Relaxed surfaces of BSCl (Pnma)

Miller indices refer to the conventional cell with roughly a = 14.0 Å, b = 3.2 Å, c = 4.6 Å. A slab's termination, or an adsorbate's site, needn't be the most stable one. Unless it was free, the lattice is the bulk crystal's, which may come from another functional.

A (010) slab (16 B, 16 Cl and 16 S atoms), relaxed in r2SCAN+rVV10:
48
Lattice="4.6216 0 0 0 13.9736 0 0 0 24.6708" pbc="T T F"
Cl 2.033 5.101 5.6
Cl 0.278 12.088 5.6
S 3.991 3.125 6.748
S 2.942 10.112 6.748
B 2.609 4.198 6.972
B 4.324 11.185 6.972
Cl 1.19 1.208 8.144
Cl 1.121 8.195 8.144
B 0.32 2.773 8.36
B 1.99 9.76 8.36
S 1.528 4.359 8.501
S 0.783 11.346 8.501
Cl 3.602 5.9 9.889
Cl 3.33 12.887 9.889
S 3.852 2.727 9.972
B 2.747 4.312 10.003
S 3.08 9.714 9.972
B 4.185 11.299 10.003
Cl 1.287 1.13 11.49
B 0.436 2.711 11.523
Cl 1.024 8.117 11.49
B 1.875 9.697 11.523
S 1.571 4.299 11.573
S 0.74 11.285 11.573
S 3.882 2.688 13.098
B 2.747 4.276 13.148
S 3.051 9.675 13.098
B 4.185 11.263 13.148
Cl 3.598 5.857 13.181
Cl 3.334 12.844 13.181
B 0.436 2.675 14.668
S 1.541 4.26 14.698
B 1.874 9.662 14.668
S 0.77 11.247 14.698
Cl 1.292 1.087 14.782
Cl 1.019 8.073 14.782
S 3.838 2.628 16.17
S 3.094 9.615 16.17
B 2.631 4.214 16.311
B 4.301 11.201 16.311
Cl 3.501 5.779 16.527
Cl 3.432 12.766 16.527
B 0.298 2.789 17.699
B 2.013 9.776 17.699
S 1.68 3.861 17.923
S 0.631 10.848 17.923
Cl 4.344 1.885 19.071
Cl 2.588 8.872 19.071

A (310) slab (20 B, 20 Cl and 20 S atoms), relaxed in r2SCAN+rVV10:
60
Lattice="4.6216 0 0 0 16.8911 0 0 0 28.0452" pbc="T T F"
Cl 4.318 2.201 6.403
S 2.939 10.497 7.826
Cl 0.285 12.76 7.904
B 0.291 2.044 8.032
Cl 1.122 8.136 7.955
S 1.677 3.023 8.505
B 4.325 11.269 8.589
B 1.988 9.328 8.989
S 3.843 0.96 9.134
Cl 1.297 15.789 9.327
B 2.634 2.309 9.985
S 0.781 10.586 9.968
S 3.079 8.42 10.323
B 0.439 0.101 10.372
Cl 3.531 3.666 10.75
Cl 1.013 6.28 10.683
B 4.184 9.732 11.205
S 1.542 1.381 11.301
B 1.865 7.559 11.605
S 3.885 16.064 11.646
Cl 3.334 11.134 11.97
Cl 1.288 13.875 11.963
S 0.734 8.861 12.516
B 2.753 0.475 12.556
S 3.038 6.678 12.927
B 0.452 15.148 12.916
Cl 1.003 4.478 13.369
Cl 3.602 1.774 13.451
B 4.166 7.987 13.813
S 1.58 16.433 13.837
B 1.855 5.799 14.232
S 3.89 14.245 14.208
Cl 1.291 12.012 14.595
Cl 3.313 9.308 14.676
S 0.727 7.108 15.118
B 2.763 15.529 15.129
S 3.045 4.925 15.529
B 0.442 13.311 15.489
Cl 1.023 2.652 16.075
Cl 3.599 16.802 16.082
B 4.175 6.227 16.44
S 1.575 14.613 16.399
S 3.852 12.405 16.744
B 1.873 4.054 16.84
Cl 1.22 10.12 17.295
Cl 3.324 7.506 17.362
S 0.768 5.366 17.722
B 2.75 13.685 17.673
S 3.092 3.2 18.077
B 0.323 11.478 18.06
Cl 3.607 14.888 18.718
S 1.532 12.826 18.911
B 4.299 4.459 19.056
B 2.014 2.517 19.456
S 3.988 10.763 19.54
B 2.602 11.742 20.013
Cl 2.596 1.026 20.142
Cl 3.433 5.65 20.09
S 0.628 3.289 20.219
Cl 2.007 11.585 21.643

A (110) slab (16 B, 16 Cl and 16 S atoms), relaxed in r2SCAN+rVV10:
48
Lattice="4.6216 0 0 0 14.3271 0 0 0 25.4468" pbc="T T F"
Cl 4.35 2.126 5.789
Cl 0.244 12.399 6.604
S 2.926 10.178 7.212
B 0.31 2.646 7.347
S 1.692 3.737 7.395
B 4.304 11.163 7.698
Cl 1.109 7.966 8.098
B 1.977 9.427 8.687
S 3.854 2.096 8.785
B 2.647 3.674 9.041
Cl 3.531 5.231 9.215
S 0.771 10.931 9.212
Cl 1.298 0.258 9.767
S 3.068 8.991 10.243
B 0.448 1.779 10.258
S 1.554 3.322 10.614
B 4.174 10.518 10.656
Cl 3.319 12.087 10.929
Cl 1.01 7.079 11.332
B 1.862 8.605 11.745
S 3.895 1.413 11.787
B 2.759 2.965 12.122
S 0.729 10.136 12.176
Cl 3.61 4.506 12.467
Cl 1.299 13.842 12.98
B 0.449 1.056 13.325
S 3.039 8.213 13.271
S 1.584 2.608 13.66
B 4.172 9.743 13.702
Cl 3.321 11.269 14.114
Cl 1.008 6.261 14.518
S 3.865 0.699 14.833
B 1.864 7.83 14.791
B 2.759 2.242 15.188
S 0.757 9.358 15.204
Cl 3.609 3.763 15.679
S 3.082 7.418 16.235
Cl 1.22 13.117 16.232
B 0.336 0.347 16.405
S 1.543 1.925 16.662
B 4.287 8.922 16.76
Cl 3.42 10.382 17.349
B 1.993 7.186 17.749
S 4.003 0.284 18.052
B 2.621 1.375 18.099
S 0.615 8.17 18.235
Cl 2.555 5.949 18.843
Cl 2.039 1.895 19.658

A (210) slab (16 B, 16 Cl and 16 S atoms), relaxed in r2SCAN+rVV10:
48
Lattice="4.6216 0 0 0 15.3389 0 0 0 24.3311" pbc="T T F"
Cl 2.05 4.131 6.649
Cl 0.261 11.801 6.649
S 4.033 1.905 6.935
S 2.899 9.574 6.935
Cl 1.049 7.291 7.424
Cl 1.262 14.96 7.424
B 2.642 2.781 7.569
B 4.29 10.45 7.569
B 0.367 0.941 8.262
B 1.944 8.611 8.262
S 1.568 2.327 9.045
S 0.742 9.997 9.045
S 3.889 0.218 9.698
S 3.043 7.888 9.698
B 2.78 1.642 10.389
Cl 1.003 5.795 10.393
B 4.153 9.311 10.389
Cl 1.308 13.465 10.393
Cl 3.636 3.124 10.965
Cl 3.296 10.793 10.965
B 1.843 7.22 11.098
B 0.468 14.889 11.098
S 1.605 0.968 11.807
S 0.706 8.637 11.807
S 3.017 6.544 12.524
S 3.916 14.213 12.524
B 2.779 0.292 13.234
B 4.153 7.961 13.234
Cl 0.986 4.388 13.366
Cl 1.325 12.057 13.366
Cl 3.619 1.716 13.938
B 1.842 5.87 13.943
Cl 3.314 9.386 13.938
B 0.469 13.539 13.943
S 0.733 7.293 14.633
S 1.578 14.963 14.633
S 3.053 5.184 15.286
S 3.879 12.854 15.286
B 4.254 6.571 16.069
B 2.678 14.24 16.069
B 1.98 4.731 16.762
B 0.331 12.4 16.762
Cl 3.573 0.221 16.907
Cl 3.36 7.89 16.907
S 0.589 5.607 17.396
S 1.722 13.276 17.396
Cl 2.572 3.381 17.682
Cl 4.361 11.05 17.682

A (410) slab (20 B, 20 Cl and 20 S atoms), relaxed in r2SCAN+rVV10:
60
Lattice="4.6216 0 0 0 18.8506 0 0 0 25.2022" pbc="T T F"
Cl 1.088 7.701 6.775
Cl 1.223 17.127 6.775
S 4.023 0.625 6.95
S 2.91 10.05 6.95
Cl 2.044 2.848 7.295
Cl 0.267 12.273 7.295
B 2.634 1.292 7.802
B 4.298 10.718 7.802
B 1.957 8.747 7.954
B 0.354 18.172 7.954
S 1.561 0.443 9.091
S 0.75 9.868 9.091
Cl 0.98 5.501 9.226
S 3.049 7.671 9.155
Cl 1.33 14.926 9.226
S 3.883 17.096 9.155
B 4.157 8.852 10.206
B 2.776 18.277 10.206
B 1.836 6.646 10.309
B 0.475 16.072 10.309
Cl 3.626 0.701 11.165
Cl 3.307 10.126 11.165
S 0.709 7.812 11.388
S 1.602 17.237 11.388
S 3.013 5.593 11.492
S 3.919 15.019 11.492
Cl 0.995 3.338 11.597
Cl 1.316 12.763 11.597
B 1.833 4.528 12.65
B 4.143 6.763 12.552
B 0.478 13.953 12.65
B 2.789 16.189 12.552
Cl 3.306 7.953 13.605
Cl 3.627 17.379 13.605
S 0.702 5.698 13.71
S 1.608 15.123 13.71
S 3.02 3.48 13.815
S 3.913 12.905 13.815
Cl 0.996 1.165 14.037
Cl 1.315 10.59 14.037
B 4.147 4.645 14.894
B 2.786 14.07 14.894
B 1.846 2.44 14.997
B 0.465 11.865 14.997
S 0.738 3.621 16.048
Cl 3.291 5.791 15.976
S 1.573 13.046 16.048
Cl 3.641 15.216 15.976
S 3.061 1.423 16.111
S 3.871 10.849 16.111
B 4.268 2.544 17.248
B 2.664 11.97 17.248
B 1.988 0.574 17.4
B 0.323 9.999 17.4
Cl 4.355 8.443 17.907
Cl 2.578 17.869 17.907
S 0.599 1.241 18.252
S 1.712 10.667 18.252
Cl 3.398 3.59 18.427
Cl 3.534 13.016 18.427

A (100) slab (4 B, 4 Cl and 4 S atoms), relaxed in r2SCAN+rVV10:
12
Lattice="3.1631 0 0 0 4.6216 0 0 0 25.3391" pbc="T T F"
Cl 0.791 1.043 6.776
B 0.791 1.873 8.363
S 2.372 3.061 8.384
S 0.791 0.749 9.942
B 2.372 4.183 9.963
Cl 2.372 3.343 11.544
Cl 0.791 1.278 13.795
B 0.791 0.439 15.376
S 2.372 3.872 15.397
S 0.791 1.56 16.955
B 2.372 2.749 16.976
Cl 2.372 3.579 18.563
